Relaxed structures from a DFT study of Ru(dmbd)(CO)3 adsorbed on Ru(0001) precovered with 3.8 NH per nm²

They can include metastable forms and reference structures, such as a clean host or a free molecule. Learned potentials proposed many of the starting structures, and made any amorphous part.

A slab (H6N6Ru100), relaxed in rev-vdW-DF2 with the first 50 atoms held:
112
Lattice="13.5531 0 0 -6.7765 11.7373 0 0 0 22.5" pbc="T T F"
Ru 0 1.565 6
Ru 2.711 1.565 6
Ru 5.421 1.565 6
Ru 8.132 1.565 6
Ru 10.842 1.565 6
Ru -1.355 3.912 6
Ru 1.355 3.912 6
Ru 4.066 3.912 6
Ru 6.777 3.912 6
Ru 9.487 3.912 6
Ru -2.711 6.26 6
Ru 0 6.26 6
Ru 2.711 6.26 6
Ru 5.421 6.26 6
Ru 8.132 6.26 6
Ru -4.066 8.607 6
Ru -1.355 8.607 6
Ru 1.355 8.607 6
Ru 4.066 8.607 6
Ru 6.776 8.607 6
Ru -5.421 10.955 6
Ru -2.711 10.955 6
Ru 0 10.955 6
Ru 2.711 10.955 6
Ru 5.421 10.955 6
Ru 1.355 0.782 8.138
Ru 4.066 0.782 8.138
Ru 6.777 0.782 8.138
Ru 9.487 0.782 8.138
Ru 12.198 0.782 8.138
Ru 0 3.13 8.138
Ru 2.711 3.13 8.138
Ru 5.421 3.13 8.138
Ru 8.132 3.13 8.138
Ru 10.843 3.13 8.138
Ru -1.355 5.477 8.138
Ru 1.355 5.477 8.138
Ru 4.066 5.477 8.138
Ru 6.777 5.477 8.138
Ru 9.487 5.477 8.138
Ru -2.711 7.825 8.138
Ru 0 7.825 8.138
Ru 2.711 7.825 8.138
Ru 5.421 7.825 8.138
Ru 8.132 7.825 8.138
Ru -4.066 10.172 8.138
Ru -1.355 10.172 8.138
Ru 1.355 10.172 8.138
Ru 4.066 10.172 8.138
Ru 6.777 10.172 8.138
Ru 5.422 1.562 10.236
Ru 8.131 6.26 10.243
Ru 8.126 1.546 10.287
Ru 10.845 1.549 10.29
Ru -0.006 1.562 10.285
Ru 2.733 1.575 10.293
Ru -1.345 3.917 10.284
Ru 1.363 3.921 10.252
Ru 4.077 3.902 10.269
Ru 6.772 3.923 10.298
Ru 9.492 3.931 10.274
Ru -2.718 6.252 10.296
Ru 0.007 6.257 10.257
Ru 2.692 6.251 10.286
Ru 5.438 6.25 10.277
Ru -4.083 8.603 10.277
Ru -1.34 8.599 10.274
Ru 1.352 8.607 10.279
Ru 4.063 8.632 10.286
Ru 6.791 8.607 10.29
Ru -5.427 10.937 10.273
Ru 5.415 10.947 10.256
Ru -2.712 10.966 10.28
Ru 0.009 10.96 10.286
Ru 2.717 10.95 10.251
Ru 1.415 0.755 12.326
Ru 8.182 3.102 12.326
Ru 10.845 3.126 12.344
Ru 4.11 5.508 12.337
Ru 2.753 7.79 12.33
Ru 5.362 7.816 12.326
Ru -2.713 7.876 12.323
Ru -1.349 10.117 12.333
Ru -4.057 10.176 12.35
Ru 3.995 0.749 12.419
Ru 6.786 0.773 12.398
Ru 9.444 0.868 12.416
Ru 12.227 0.875 12.419
Ru -0.054 3.058 12.416
Ru 2.703 3.138 12.379
Ru 5.411 3.201 12.412
Ru 6.687 5.43 12.42
Ru 9.561 5.425 12.417
Ru -1.449 5.464 12.413
Ru -0.003 7.921 12.415
Ru 8.133 7.913 12.416
Ru 1.283 10.144 12.412
Ru 6.851 10.133 12.411
Ru 1.374 5.482 12.476
Ru 4.073 10.145 12.476
N 5.396 1.575 13.596
N -0.078 6.331 13.609
N 8.128 6.254 13.556
N 2.627 10.987 13.617
N 5.52 10.994 13.617
N 1.341 3.827 13.65
H 5.382 1.569 14.623
H 8.123 6.249 14.583
H -0.12 6.334 14.635
H 2.604 11.031 14.642
H 5.541 11.036 14.643
H 1.31 3.797 14.676

A slab (H6N6Ru100), relaxed in rev-vdW-DF2 with the first 50 atoms held:
112
Lattice="13.5531 0 0 -6.7765 11.7373 0 0 0 22.5" pbc="T T F"
Ru 0 1.565 6
Ru 2.711 1.565 6
Ru 5.421 1.565 6
Ru 8.132 1.565 6
Ru 10.842 1.565 6
Ru -1.355 3.912 6
Ru 1.355 3.912 6
Ru 4.066 3.912 6
Ru 6.777 3.912 6
Ru 9.487 3.912 6
Ru -2.711 6.26 6
Ru 0 6.26 6
Ru 2.711 6.26 6
Ru 5.421 6.26 6
Ru 8.132 6.26 6
Ru -4.066 8.607 6
Ru -1.355 8.607 6
Ru 1.355 8.607 6
Ru 4.066 8.607 6
Ru 6.776 8.607 6
Ru -5.421 10.955 6
Ru -2.711 10.955 6
Ru 0 10.955 6
Ru 2.711 10.955 6
Ru 5.421 10.955 6
Ru 1.355 0.782 8.138
Ru 4.066 0.782 8.138
Ru 6.777 0.782 8.138
Ru 9.487 0.782 8.138
Ru 12.198 0.782 8.138
Ru 0 3.13 8.138
Ru 2.711 3.13 8.138
Ru 5.421 3.13 8.138
Ru 8.132 3.13 8.138
Ru 10.843 3.13 8.138
Ru -1.355 5.477 8.138
Ru 1.355 5.477 8.138
Ru 4.066 5.477 8.138
Ru 6.777 5.477 8.138
Ru 9.487 5.477 8.138
Ru -2.711 7.825 8.138
Ru 0 7.825 8.138
Ru 2.711 7.825 8.138
Ru 5.421 7.825 8.138
Ru 8.132 7.825 8.138
Ru -4.066 10.172 8.138
Ru -1.355 10.172 8.138
Ru 1.355 10.172 8.138
Ru 4.066 10.172 8.138
Ru 6.777 10.172 8.138
Ru 2.713 1.563 10.247
Ru 0 6.262 10.246
Ru -0.001 10.954 10.226
Ru 5.423 10.958 10.23
Ru -0.001 1.542 10.293
Ru 5.425 1.543 10.293
Ru 8.12 1.554 10.28
Ru 10.861 1.56 10.282
Ru -1.361 3.927 10.27
Ru 1.368 3.921 10.293
Ru 4.058 3.916 10.281
Ru 6.786 3.936 10.281
Ru 9.494 3.919 10.27
Ru -2.71 6.244 10.297
Ru 2.711 6.242 10.295
Ru 8.129 6.245 10.251
Ru 5.432 6.251 10.261
Ru -4.075 8.6 10.262
Ru -1.335 8.621 10.291
Ru 1.342 8.62 10.289
Ru 4.077 8.624 10.282
Ru 6.78 8.611 10.3
Ru 2.712 10.949 10.302
Ru -5.435 10.952 10.279
Ru -2.691 10.96 10.287
Ru 9.492 0.832 12.323
Ru -0.049 3.095 12.325
Ru 5.486 3.114 12.328
Ru 8.124 3.076 12.334
Ru 10.853 3.132 12.346
Ru -2.698 7.887 12.324
Ru 2.714 7.89 12.329
Ru -4.062 10.112 12.332
Ru 1.354 0.776 12.39
Ru 4.074 0.783 12.391
Ru 6.772 0.884 12.422
Ru 12.207 0.87 12.422
Ru 2.711 3.211 12.415
Ru -1.425 5.432 12.417
Ru 1.427 5.434 12.422
Ru 3.993 5.436 12.42
Ru 9.562 5.438 12.413
Ru 0.001 7.825 12.392
Ru 5.394 7.832 12.383
Ru 8.16 7.922 12.415
Ru -1.424 10.14 12.418
Ru 1.431 10.125 12.421
Ru 3.994 10.122 12.422
Ru 6.843 10.141 12.416
Ru 6.776 5.445 12.478
N 2.71 1.604 13.618
N 0 6.218 13.6
N 5.331 6.265 13.644
N 8.226 6.298 13.608
N 0.008 10.971 13.566
N 5.411 10.964 13.576
H 2.71 1.613 14.644
H -0.005 6.209 14.626
H 8.246 6.342 14.634
H -0.001 10.977 14.592
H 5.411 10.969 14.602
H 5.307 6.293 14.67

A slab (H6N6Ru100), relaxed in rev-vdW-DF2 with the first 50 atoms held:
112
Lattice="13.5531 0 0 -6.7765 11.7373 0 0 0 22.5" pbc="T T F"
Ru 0 1.565 6
Ru 2.711 1.565 6
Ru 5.421 1.565 6
Ru 8.132 1.565 6
Ru 10.842 1.565 6
Ru -1.355 3.912 6
Ru 1.355 3.912 6
Ru 4.066 3.912 6
Ru 6.777 3.912 6
Ru 9.487 3.912 6
Ru -2.711 6.26 6
Ru 0 6.26 6
Ru 2.711 6.26 6
Ru 5.421 6.26 6
Ru 8.132 6.26 6
Ru -4.066 8.607 6
Ru -1.355 8.607 6
Ru 1.355 8.607 6
Ru 4.066 8.607 6
Ru 6.776 8.607 6
Ru -5.421 10.955 6
Ru -2.711 10.955 6
Ru 0 10.955 6
Ru 2.711 10.955 6
Ru 5.421 10.955 6
Ru 1.355 0.782 8.138
Ru 4.066 0.782 8.138
Ru 6.777 0.782 8.138
Ru 9.487 0.782 8.138
Ru 12.198 0.782 8.138
Ru 0 3.13 8.138
Ru 2.711 3.13 8.138
Ru 5.421 3.13 8.138
Ru 8.132 3.13 8.138
Ru 10.843 3.13 8.138
Ru -1.355 5.477 8.138
Ru 1.355 5.477 8.138
Ru 4.066 5.477 8.138
Ru 6.777 5.477 8.138
Ru 9.487 5.477 8.138
Ru -2.711 7.825 8.138
Ru 0 7.825 8.138
Ru 2.711 7.825 8.138
Ru 5.421 7.825 8.138
Ru 8.132 7.825 8.138
Ru -4.066 10.172 8.138
Ru -1.355 10.172 8.138
Ru 1.355 10.172 8.138
Ru 4.066 10.172 8.138
Ru 6.777 10.172 8.138
Ru 2.711 1.561 10.246
Ru -0.002 6.262 10.244
Ru 0.005 10.945 10.238
Ru 5.417 1.547 10.289
Ru 8.136 1.545 10.29
Ru 0.017 1.555 10.282
Ru 10.841 1.56 10.279
Ru -1.359 3.93 10.277
Ru 1.366 3.916 10.295
Ru 4.055 3.917 10.287
Ru 6.784 3.937 10.281
Ru 9.496 3.917 10.263
Ru -2.71 6.244 10.296
Ru 2.713 6.241 10.295
Ru 8.125 6.25 10.252
Ru 5.434 6.253 10.262
Ru -4.076 8.601 10.263
Ru -1.338 8.615 10.277
Ru 1.342 8.628 10.304
Ru 4.079 8.614 10.284
Ru 6.778 8.597 10.282
Ru -5.421 10.966 10.274
Ru -2.699 10.966 10.291
Ru 2.707 10.956 10.255
Ru 5.415 10.95 10.274
Ru 12.251 0.806 12.335
Ru -0.046 3.11 12.323
Ru 5.489 3.125 12.328
Ru 8.124 3.071 12.335
Ru 10.842 3.136 12.345
Ru 2.704 7.846 12.319
Ru -2.702 7.885 12.32
Ru -4.06 10.112 12.33
Ru 6.781 10.172 12.344
Ru 1.283 0.736 12.417
Ru 4.079 0.777 12.397
Ru 6.734 0.888 12.423
Ru 9.522 0.875 12.417
Ru 2.71 3.216 12.418
Ru -1.426 5.438 12.418
Ru 1.424 5.442 12.417
Ru 3.987 5.438 12.418
Ru 9.562 5.434 12.415
Ru 0 7.845 12.393
Ru 5.394 7.917 12.412
Ru 8.164 7.911 12.408
Ru -1.427 10.139 12.415
Ru 4.146 10.135 12.411
Ru 6.776 5.452 12.474
Ru 1.35 10.146 12.482
N 2.677 1.581 13.585
N -0.001 6.234 13.599
N 5.325 6.303 13.619
N 8.227 6.298 13.609
N -0.096 11.005 13.617
N 2.808 10.995 13.609
H 2.673 1.574 14.611
H -0.009 6.224 14.625
H 5.304 6.339 14.644
H 8.248 6.347 14.635
H 2.833 11.048 14.635
H -0.127 11.05 14.642

A slab (H6N6Ru100), relaxed in rev-vdW-DF2 with the first 50 atoms held:
112
Lattice="13.5531 0 0 -6.7765 11.7373 0 0 0 22.5" pbc="T T F"
Ru 0 1.565 6
Ru 2.711 1.565 6
Ru 5.421 1.565 6
Ru 8.132 1.565 6
Ru 10.842 1.565 6
Ru -1.355 3.912 6
Ru 1.355 3.912 6
Ru 4.066 3.912 6
Ru 6.777 3.912 6
Ru 9.487 3.912 6
Ru -2.711 6.26 6
Ru 0 6.26 6
Ru 2.711 6.26 6
Ru 5.421 6.26 6
Ru 8.132 6.26 6
Ru -4.066 8.607 6
Ru -1.355 8.607 6
Ru 1.355 8.607 6
Ru 4.066 8.607 6
Ru 6.776 8.607 6
Ru -5.421 10.955 6
Ru -2.711 10.955 6
Ru 0 10.955 6
Ru 2.711 10.955 6
Ru 5.421 10.955 6
Ru 1.355 0.782 8.138
Ru 4.066 0.782 8.138
Ru 6.777 0.782 8.138
Ru 9.487 0.782 8.138
Ru 12.198 0.782 8.138
Ru 0 3.13 8.138
Ru 2.711 3.13 8.138
Ru 5.421 3.13 8.138
Ru 8.132 3.13 8.138
Ru 10.843 3.13 8.138
Ru -1.355 5.477 8.138
Ru 1.355 5.477 8.138
Ru 4.066 5.477 8.138
Ru 6.777 5.477 8.138
Ru 9.487 5.477 8.138
Ru -2.711 7.825 8.138
Ru 0 7.825 8.138
Ru 2.711 7.825 8.138
Ru 5.421 7.825 8.138
Ru 8.132 7.825 8.138
Ru -4.066 10.172 8.138
Ru -1.355 10.172 8.138
Ru 1.355 10.172 8.138
Ru 4.066 10.172 8.138
Ru 6.777 10.172 8.138
Ru 1.367 3.921 10.246
Ru 9.486 3.912 10.225
Ru 5.428 6.256 10.246
Ru -2.714 10.953 10.242
Ru 2.714 10.96 10.247
Ru 0.004 1.574 10.27
Ru 2.723 1.567 10.3
Ru 5.408 1.553 10.269
Ru 8.154 1.577 10.293
Ru 10.838 1.571 10.286
Ru -1.356 3.908 10.301
Ru 4.056 3.91 10.27
Ru 6.796 3.916 10.289
Ru -2.721 6.239 10.282
Ru 2.702 6.234 10.304
Ru 8.13 6.243 10.292
Ru 0.009 6.255 10.258
Ru -4.065 8.626 10.273
Ru -1.342 8.62 10.295
Ru 1.345 8.619 10.284
Ru 4.082 8.618 10.296
Ru 6.767 8.608 10.268
Ru -5.409 10.938 10.284
Ru -0.001 10.937 10.295
Ru 5.417 10.942 10.277
Ru 1.317 0.752 12.322
Ru 6.792 0.843 12.324
Ru 12.244 0.818 12.333
Ru 5.426 3.064 12.333
Ru -2.757 7.783 12.322
Ru 2.703 7.808 12.319
Ru 8.191 7.845 12.333
Ru 6.768 10.165 12.35
Ru 9.495 0.79 12.395
Ru 4.071 0.873 12.418
Ru -0.073 3.055 12.421
Ru 2.785 3.096 12.415
Ru 8.057 3.09 12.423
Ru 10.914 3.082 12.419
Ru -1.377 5.496 12.384
Ru 4.052 5.465 12.389
Ru 6.78 5.476 12.394
Ru 9.483 5.561 12.419
Ru 0 7.908 12.416
Ru 5.419 7.902 12.413
Ru -4.139 10.126 12.413
Ru -1.287 10.133 12.421
Ru 1.283 10.127 12.417
Ru 4.14 10.126 12.416
Ru 1.391 5.485 12.486
N 1.364 3.804 13.62
N 9.485 3.914 13.575
N -0.048 6.331 13.641
N 5.408 6.294 13.615
N 2.712 10.915 13.592
N -2.72 10.962 13.566
H 1.341 3.77 14.646
H 9.476 3.917 14.601
H 5.408 6.304 14.641
H 2.715 10.915 14.618
H -2.727 10.969 14.592
H -0.085 6.334 14.666

A slab (C9H16N6O3Ru101), relaxed in rev-vdW-DF2 with the first 50 atoms held:
135
Lattice="13.5531 0 0 -6.7765 11.7373 0 0 0 25" pbc="T T F"
Ru 0 1.565 6
Ru 2.711 1.565 6
Ru 5.421 1.565 6
Ru 8.132 1.565 6
Ru 10.842 1.565 6
Ru -1.355 3.912 6
Ru 1.355 3.912 6
Ru 4.066 3.912 6
Ru 6.777 3.912 6
Ru 9.487 3.912 6
Ru -2.711 6.26 6
Ru 0 6.26 6
Ru 2.711 6.26 6
Ru 5.421 6.26 6
Ru 8.132 6.26 6
Ru -4.066 8.607 6
Ru -1.355 8.607 6
Ru 1.355 8.607 6
Ru 4.066 8.607 6
Ru 6.776 8.607 6
Ru -5.421 10.955 6
Ru -2.711 10.955 6
Ru 0 10.955 6
Ru 2.711 10.955 6
Ru 5.421 10.955 6
Ru 1.355 0.782 8.138
Ru 4.066 0.782 8.138
Ru 6.777 0.782 8.138
Ru 9.487 0.782 8.138
Ru 12.198 0.782 8.138
Ru 0 3.13 8.138
Ru 2.711 3.13 8.138
Ru 5.421 3.13 8.138
Ru 8.132 3.13 8.138
Ru 10.843 3.13 8.138
Ru -1.355 5.477 8.138
Ru 1.355 5.477 8.138
Ru 4.066 5.477 8.138
Ru 6.777 5.477 8.138
Ru 9.487 5.477 8.138
Ru -2.711 7.825 8.138
Ru 0 7.825 8.138
Ru 2.711 7.825 8.138
Ru 5.421 7.825 8.138
Ru 8.132 7.825 8.138
Ru -4.066 10.172 8.138
Ru -1.355 10.172 8.138
Ru 1.355 10.172 8.138
Ru 4.066 10.172 8.138
Ru 6.777 10.172 8.138
Ru 5.433 6.268 10.249
Ru -4.069 8.618 10.227
Ru -1.339 8.611 10.239
Ru 5.429 1.545 10.297
Ru 0.014 1.565 10.26
Ru 2.702 1.553 10.25
Ru 8.129 1.578 10.262
Ru 10.852 1.562 10.306
Ru -1.344 3.908 10.276
Ru 1.357 3.901 10.284
Ru 4.058 3.916 10.275
Ru 6.785 3.929 10.278
Ru 9.466 3.933 10.289
Ru -2.712 6.247 10.259
Ru -0.002 6.256 10.258
Ru 2.716 6.268 10.281
Ru 8.132 6.261 10.258
Ru 1.364 8.609 10.269
Ru 4.074 8.599 10.256
Ru 6.767 8.589 10.29
Ru -2.719 10.941 10.287
Ru -5.404 10.958 10.31
Ru 0.003 10.957 10.252
Ru 2.72 10.96 10.297
Ru 5.424 10.964 10.291
Ru 5.431 3.116 12.312
Ru 10.838 3.167 12.327
Ru -1.319 5.454 12.322
Ru 1.367 5.482 12.341
Ru -2.706 7.811 12.292
Ru 6.798 10.155 12.334
Ru 12.126 0.736 12.424
Ru 4.07 0.787 12.367
Ru 9.574 0.765 12.418
Ru -0.023 3.206 12.407
Ru 2.744 3.21 12.414
Ru 8.115 3.19 12.386
Ru 3.986 5.404 12.406
Ru 6.815 5.441 12.393
Ru 9.5 5.459 12.439
Ru 0.032 7.767 12.413
Ru 2.612 7.817 12.412
Ru 5.413 7.819 12.433
Ru 8.119 7.834 12.418
Ru -1.353 10.175 12.432
Ru 1.358 10.157 12.38
Ru 4.061 10.261 12.409
Ru 1.372 0.771 12.467
Ru 6.75 0.794 12.491
Ru -4.062 10.132 12.505
N -0.083 1.592 13.615
N 2.794 1.626 13.638
N 8.207 1.638 13.627
N 5.399 6.154 13.606
N 3.99 8.669 13.601
C -1.372 8.477 13.719
N 0.015 10.925 13.674
C 7.753 8.31 14.42
H -0.077 1.609 14.641
H 10.456 3.974 14.61
C 9.736 4.819 14.556
H 5.344 6.179 14.632
Ru -3.853 8.185 14.561
H 4.005 8.658 14.628
C -3.949 10.218 14.64
H 2.812 1.573 14.664
H 8.227 1.62 14.653
H 0.016 10.853 14.699
H 8.735 4.446 14.802
H -1.246 5.825 14.832
O -1.646 8.546 14.936
O 6.799 8.603 15.084
C -3.357 5.952 15.377
H 7.39 5.819 15.498
O -3.942 11.056 15.475
C -1.892 5.877 15.732
C 9.266 6.706 16.184
H -1.738 4.93 16.28
H -1.528 6.702 16.348
C 7.876 6.168 16.421
C -3.893 7.94 16.769
H 7.234 6.921 16.891
H -2.855 8.158 17.02
H 7.954 5.302 17.102
H -4.639 8.495 17.341

A slab (C9H16N6O3Ru101), relaxed in rev-vdW-DF2 with the first 50 atoms held:
135
Lattice="13.5531 0 0 -6.7765 11.7373 0 0 0 25" pbc="T T F"
Ru 0 1.565 6
Ru 2.711 1.565 6
Ru 5.421 1.565 6
Ru 8.132 1.565 6
Ru 10.842 1.565 6
Ru -1.355 3.912 6
Ru 1.355 3.912 6
Ru 4.066 3.912 6
Ru 6.777 3.912 6
Ru 9.487 3.912 6
Ru -2.711 6.26 6
Ru 0 6.26 6
Ru 2.711 6.26 6
Ru 5.421 6.26 6
Ru 8.132 6.26 6
Ru -4.066 8.607 6
Ru -1.355 8.607 6
Ru 1.355 8.607 6
Ru 4.066 8.607 6
Ru 6.776 8.607 6
Ru -5.421 10.955 6
Ru -2.711 10.955 6
Ru 0 10.955 6
Ru 2.711 10.955 6
Ru 5.421 10.955 6
Ru 1.355 0.782 8.138
Ru 4.066 0.782 8.138
Ru 6.777 0.782 8.138
Ru 9.487 0.782 8.138
Ru 12.198 0.782 8.138
Ru 0 3.13 8.138
Ru 2.711 3.13 8.138
Ru 5.421 3.13 8.138
Ru 8.132 3.13 8.138
Ru 10.843 3.13 8.138
Ru -1.355 5.477 8.138
Ru 1.355 5.477 8.138
Ru 4.066 5.477 8.138
Ru 6.777 5.477 8.138
Ru 9.487 5.477 8.138
Ru -2.711 7.825 8.138
Ru 0 7.825 8.138
Ru 2.711 7.825 8.138
Ru 5.421 7.825 8.138
Ru 8.132 7.825 8.138
Ru -4.066 10.172 8.138
Ru -1.355 10.172 8.138
Ru 1.355 10.172 8.138
Ru 4.066 10.172 8.138
Ru 6.777 10.172 8.138
Ru -2.717 6.245 10.244
Ru 8.141 6.255 10.246
Ru -4.073 8.614 10.244
Ru 1.376 8.604 10.248
Ru 0.011 1.557 10.258
Ru 2.699 1.554 10.252
Ru 5.426 1.557 10.293
Ru 8.134 1.577 10.25
Ru 10.845 1.558 10.305
Ru -1.347 3.912 10.272
Ru 1.355 3.913 10.29
Ru 4.059 3.919 10.271
Ru 6.795 3.913 10.27
Ru 9.467 3.926 10.287
Ru 0.008 6.265 10.272
Ru 2.709 6.271 10.255
Ru 5.426 6.259 10.258
Ru -1.34 8.598 10.257
Ru 4.066 8.586 10.268
Ru 6.776 8.594 10.274
Ru -2.724 10.945 10.297
Ru -5.4 10.973 10.328
Ru 0.009 10.959 10.281
Ru 2.718 10.968 10.28
Ru 5.427 10.967 10.294
Ru 5.43 3.188 12.316
Ru 10.844 3.166 12.319
Ru -1.328 5.453 12.325
Ru 6.742 5.484 12.32
Ru -2.72 7.791 12.319
Ru 6.719 0.731 12.411
Ru 9.553 0.733 12.416
Ru 4.154 0.76 12.395
Ru 12.124 0.752 12.417
Ru -0.031 3.224 12.417
Ru 2.742 3.176 12.381
Ru 8.119 3.17 12.388
Ru 1.301 5.409 12.413
Ru 4.124 5.404 12.405
Ru 9.478 5.458 12.43
Ru 5.454 7.793 12.365
Ru 8.122 7.807 12.407
Ru -1.35 10.239 12.377
Ru 1.35 10.164 12.364
Ru 6.778 10.156 12.365
Ru 4.084 10.264 12.401
Ru 1.359 0.784 12.462
Ru -0.033 7.83 12.498
Ru -4.035 10.183 12.494
Ru 2.705 7.818 12.569
N -0.089 1.605 13.619
N 2.817 1.618 13.599
N 8.131 1.558 13.585
N 4.208 8.688 13.629
N 2.721 6.079 13.652
N 1.304 8.694 13.714
C -1.46 8.46 13.757
C 7.758 8.794 14.166
H 8.107 1.543 14.611
H -0.103 1.626 14.645
H 2.85 1.554 14.625
C 9.387 5.07 14.62
Ru -3.936 8.374 14.566
O 6.861 9.52 14.594
C -3.849 10.408 14.596
H 2.719 6.019 14.677
H 1.243 8.735 14.739
H 4.301 8.719 14.652
H 10.025 4.183 14.768
H 8.338 4.792 14.79
O -1.7 8.669 14.96
H -1.587 5.864 15.056
H 7.034 6.361 15.294
O -3.765 11.234 15.438
C 9.857 6.194 15.452
C -2.265 6.029 15.914
C 8.927 7.033 16.172
C 7.463 6.676 16.259
H -2.22 5.116 16.536
H -1.873 6.865 16.497
H 6.878 7.528 16.629
C -4.156 8.242 16.759
H 7.339 5.838 16.966
H -3.127 8.357 17.104
H -4.883 8.894 17.246

A slab (C9H16N6O3Ru101), relaxed in rev-vdW-DF2 with the first 50 atoms held:
135
Lattice="13.5531 0 0 -6.7765 11.7373 0 0 0 25" pbc="T T F"
Ru 0 1.565 6
Ru 2.711 1.565 6
Ru 5.421 1.565 6
Ru 8.132 1.565 6
Ru 10.842 1.565 6
Ru -1.355 3.912 6
Ru 1.355 3.912 6
Ru 4.066 3.912 6
Ru 6.777 3.912 6
Ru 9.487 3.912 6
Ru -2.711 6.26 6
Ru 0 6.26 6
Ru 2.711 6.26 6
Ru 5.421 6.26 6
Ru 8.132 6.26 6
Ru -4.066 8.607 6
Ru -1.355 8.607 6
Ru 1.355 8.607 6
Ru 4.066 8.607 6
Ru 6.776 8.607 6
Ru -5.421 10.955 6
Ru -2.711 10.955 6
Ru 0 10.955 6
Ru 2.711 10.955 6
Ru 5.421 10.955 6
Ru 1.355 0.782 8.138
Ru 4.066 0.782 8.138
Ru 6.777 0.782 8.138
Ru 9.487 0.782 8.138
Ru 12.198 0.782 8.138
Ru 0 3.13 8.138
Ru 2.711 3.13 8.138
Ru 5.421 3.13 8.138
Ru 8.132 3.13 8.138
Ru 10.843 3.13 8.138
Ru -1.355 5.477 8.138
Ru 1.355 5.477 8.138
Ru 4.066 5.477 8.138
Ru 6.777 5.477 8.138
Ru 9.487 5.477 8.138
Ru -2.711 7.825 8.138
Ru 0 7.825 8.138
Ru 2.711 7.825 8.138
Ru 5.421 7.825 8.138
Ru 8.132 7.825 8.138
Ru -4.066 10.172 8.138
Ru -1.355 10.172 8.138
Ru 1.355 10.172 8.138
Ru 4.066 10.172 8.138
Ru 6.777 10.172 8.138
Ru -4.061 8.614 10.239
Ru -1.333 8.609 10.24
Ru 2.701 1.55 10.252
Ru 5.427 1.545 10.293
Ru 0.011 1.559 10.258
Ru 8.137 1.577 10.255
Ru 10.844 1.558 10.314
Ru -1.344 3.906 10.269
Ru 1.354 3.911 10.284
Ru 4.057 3.925 10.283
Ru 6.793 3.918 10.28
Ru 9.464 3.929 10.287
Ru -2.716 6.251 10.256
Ru 0.008 6.254 10.26
Ru 2.711 6.267 10.252
Ru 5.427 6.259 10.252
Ru 8.134 6.261 10.261
Ru 1.37 8.597 10.269
Ru 4.066 8.595 10.264
Ru 6.774 8.594 10.287
Ru -2.726 10.945 10.298
Ru -5.398 10.963 10.313
Ru 0.004 10.964 10.277
Ru 2.723 10.97 10.29
Ru 5.423 10.965 10.288
Ru 5.417 3.143 12.312
Ru 10.838 3.166 12.328
Ru -1.318 5.457 12.315
Ru -2.703 7.805 12.302
Ru 1.35 10.15 12.316
Ru 6.799 10.155 12.332
Ru 6.704 0.733 12.409
Ru 9.557 0.738 12.422
Ru 12.128 0.743 12.421
Ru 4.134 0.76 12.398
Ru -0.023 3.215 12.412
Ru 2.738 3.154 12.377
Ru 8.112 3.193 12.399
Ru 1.295 5.445 12.405
Ru 6.81 5.447 12.389
Ru 9.505 5.454 12.433
Ru -0.013 7.837 12.395
Ru 5.43 7.833 12.43
Ru 8.121 7.835 12.425
Ru -1.327 10.219 12.381
Ru 4.069 10.258 12.404
Ru 1.363 0.77 12.466
Ru 4.044 5.413 12.483
Ru 2.648 7.845 12.488
Ru -4.077 10.137 12.51
N -0.084 1.599 13.619
N 2.809 1.6 13.627
N 8.122 1.558 13.576
N 4.06 8.717 13.642
N 2.606 6.202 13.677
N 5.479 6.2 13.651
C -1.339 8.582 13.717
C 7.765 8.295 14.44
C 9.785 4.843 14.548
H 8.103 1.538 14.602
H -0.081 1.617 14.646
H 10.514 4.004 14.602
Ru -3.842 8.209 14.563
C -3.999 10.239 14.642
H 2.826 1.528 14.652
H 2.601 6.19 14.703
H 5.457 6.269 14.676
H 4.128 8.713 14.667
H 8.793 4.459 14.815
H -1.207 5.876 14.78
O -1.653 8.653 14.921
O 6.814 8.569 15.115
C -3.309 5.985 15.362
H 7.447 5.8 15.546
O -4.047 11.073 15.479
C -1.836 5.933 15.692
C 9.321 6.721 16.193
H -1.659 4.996 16.252
H -1.473 6.773 16.288
C 7.943 6.163 16.457
C -3.846 7.96 16.773
H 7.299 6.91 16.935
H -2.808 8.194 17.006
H 8.047 5.304 17.142
H -4.591 8.502 17.357
